Relaxed surfaces of AgIn2SbTe2 (I-4m2)

Miller indices refer to the conventional cell with roughly a = 4.7 Å, c = 19.6 Å. A slab's termination, or an adsorbate's site, needn't be the most stable one. Unless it was free, the lattice is the bulk crystal's, which may come from another functional.

A (001) slab (4 Ag, 8 In, 4 Sb and 8 Te atoms), relaxed in r2SCAN+rVV10:
24
Lattice="6.4522 0 0 0 6.4522 0 0 0 33.9318" pbc="T T F"
Ag 0 0 8.611
Te 4.611 1.841 8.729
Te 1.841 4.611 8.729
In 3.226 0 10.428
In 0 3.226 10.428
Sb 1.584 1.584 12.082
Sb 4.868 4.868 12.082
In 3.226 3.226 13.672
In 0 0 13.765
Te 4.822 1.63 15.395
Te 1.63 4.822 15.395
Ag 3.226 0 16.966
Ag 0 3.226 16.966
Te 1.63 1.63 18.537
Te 4.822 4.822 18.537
In 0 0 20.167
In 3.226 3.226 20.26
Sb 4.868 1.584 21.85
Sb 1.584 4.868 21.85
In 3.226 0 23.504
In 0 3.226 23.504
Te 1.841 1.841 25.202
Te 4.611 4.611 25.202
Ag 0 0 25.32
